Relaxed point defects in RhTi31Mg8N40 (P4/m)

Each is one defect in a periodic cell, named by the atoms that it adds and removes. Nearby atoms may have rearranged, and its site needn't be the most stable one. Unless it was free, the lattice is the bulk crystal's, which may come from another functional.

One N vacancy (Mg16N79Rh2Ti62), relaxed in r2SCAN:
159
Lattice="0 13.3975 0 -13.3975 -13.3975 0 13.3975 13.3975 8.4858" pbc="T T T"
N -12.718 -11.395 0.026
Mg -9.401 -8.051 0
N -11.413 -7.326 0.001
Ti -6.699 -6.699 0.002
Ti -10.666 -5.373 -0.001
N -12.701 -4.691 0
Mg -8.051 -3.996 0
N -10.111 -3.361 0.002
N -3.361 -3.286 0.002
Ti -5.373 -2.731 -0.001
N -7.326 -1.984 0.001
N -11.395 -0.679 0.026
N -4.691 -0.697 0
Ti -6.699 0 0.007
N -8.707 0.697 0
N -2.002 0.679 0.026
N -6.072 1.984 0.001
Ti -8.024 2.731 -0.001
N -10.037 3.286 0.002
N -3.286 3.361 0.002
Mg -5.346 3.996 0
N -0.697 4.691 0
Ti -2.731 5.373 -0.001
Ti 0 6.699 0.007
N -1.984 7.326 0.001
Mg -3.996 8.051 0
N -0.679 11.395 0.026
Rh 0 0 0.179
N -9.367 -8.038 2.121
N -6.699 -6.699 2.121
Ti -8.716 -6.011 2.121
Ti -6.011 -4.682 2.121
N -8.038 -4.03 2.121
Ti -3.366 -3.323 2.121
N -5.368 -2.68 2.121
Ti -7.36 -2.005 2.121
N -9.384 -1.333 2.121
N -2.656 -1.328 2.121
Ti -4.68 -0.678 2.121
N -6.699 0 2.121
Ti -8.717 0.678 2.121
Ti -2.103 0.695 2.121
N -4.013 1.333 2.121
Ti -6.037 2.005 2.121
Ti 0.695 2.103 2.121
N -8.03 2.68 2.121
N -1.328 2.656 2.121
Ti -10.031 3.323 2.121
Ti -3.323 3.366 2.121
N -5.359 4.03 2.121
N 1.333 4.013 2.121
Ti -7.387 4.682 2.121
Ti -0.678 4.68 2.121
N -2.68 5.368 2.121
Ti -4.682 6.011 2.121
Ti 2.005 6.037 2.121
N 0 6.699 2.121
Ti -2.005 7.36 2.121
N -4.03 8.038 2.121
N 2.68 8.03 2.121
Ti 0.678 8.717 2.121
N -1.333 9.384 2.121
Ti 3.323 10.031 2.121
N 1.328 10.741 2.121
Ti -0.695 11.294 2.121
Ti 2.103 12.703 2.121
N 2.656 14.725 2.121
Rh 0 0 4.064
Ti -6.699 -6.699 4.241
N -6.031 -4.696 4.244
N -3.361 -3.286 4.241
Ti -5.373 -2.731 4.244
Ti -2.64 -1.315 4.247
N -4.691 -0.697 4.243
Ti -6.699 0 4.236
N -2.002 0.679 4.217
N -6.072 1.984 4.242
N 0.679 2.002 4.217
Ti -1.315 2.64 4.247
N -3.286 3.361 4.241
Mg -5.346 3.996 4.243
N -0.697 4.691 4.243
Mg 3.996 5.346 4.243
Ti -2.731 5.373 4.244
N -4.696 6.031 4.244
N 1.984 6.072 4.242
Ti 0 6.699 4.236
N -1.984 7.326 4.242
N 4.696 7.367 4.244
Ti 2.731 8.024 4.244
Mg -3.996 8.051 4.243
N 0.697 8.707 4.243
Mg 5.346 9.401 4.243
N 3.286 10.037 4.241
Ti 1.315 10.757 4.247
N -0.679 11.395 4.217
N 6.072 11.413 4.242
N 2.002 12.718 4.217
N 4.691 14.094 4.243
Ti 2.64 14.712 4.247
Ti 5.373 16.129 4.244
N 3.361 16.684 4.241
N 6.031 18.094 4.244
Mg -4.044 1.368 4.251
Mg 1.368 4.044 4.251
Mg -1.368 9.354 4.251
Mg 4.044 12.029 4.251
N -2.68 -1.341 6.364
N 0 0 6.364
Ti -1.975 0.646 6.364
Ti 0.646 1.975 6.364
N -1.341 2.68 6.364
Ti -3.336 3.355 6.364
N 1.329 4.001 6.364
Ti -0.649 4.689 6.364
N -2.679 5.352 6.364
N 4.016 5.352 6.364
Ti 2.006 6.058 6.364
N 0 6.699 6.364
N 6.699 6.699 6.364
Ti -2.006 7.339 6.364
Ti 4.689 7.37 6.364
N 2.679 8.046 6.364
Ti 0.649 8.709 6.364
Ti 7.37 8.709 6.364
N -1.329 9.397 6.364
N 5.352 9.382 6.364
Ti 3.336 10.043 6.364
Ti 10.043 10.062 6.364
N 1.341 10.718 6.364
N 8.046 10.719 6.364
Ti -0.646 11.422 6.364
Ti 6.058 11.392 6.364
N 4.001 12.068 6.364
Ti 8.709 12.748 6.364
Ti 1.975 12.752 6.364
N 6.699 13.398 6.364
Ti 4.689 14.047 6.364
N 2.68 14.739 6.364
N 9.397 14.727 6.364
Ti 7.339 15.404 6.364
N 5.352 16.076 6.364
Ti 3.355 16.733 6.364
N 8.045 17.414 6.364
Ti 6.027 18.086 6.364
Ti 8.709 19.425 6.364
N 9.382 21.443 6.364
Mg 1.368 4.044 8.478
N 4.696 7.367 8.484
N 7.367 8.701 8.484
Ti 1.315 10.757 8.481
Mg 4.044 12.029 8.478
Ti 10.757 12.083 8.481
Ti 2.64 14.712 8.481
Mg 9.354 14.766 8.478
Ti 12.083 16.038 8.481
N 6.031 18.094 8.484
N 8.701 19.429 8.484
Mg 12.029 22.751 8.478
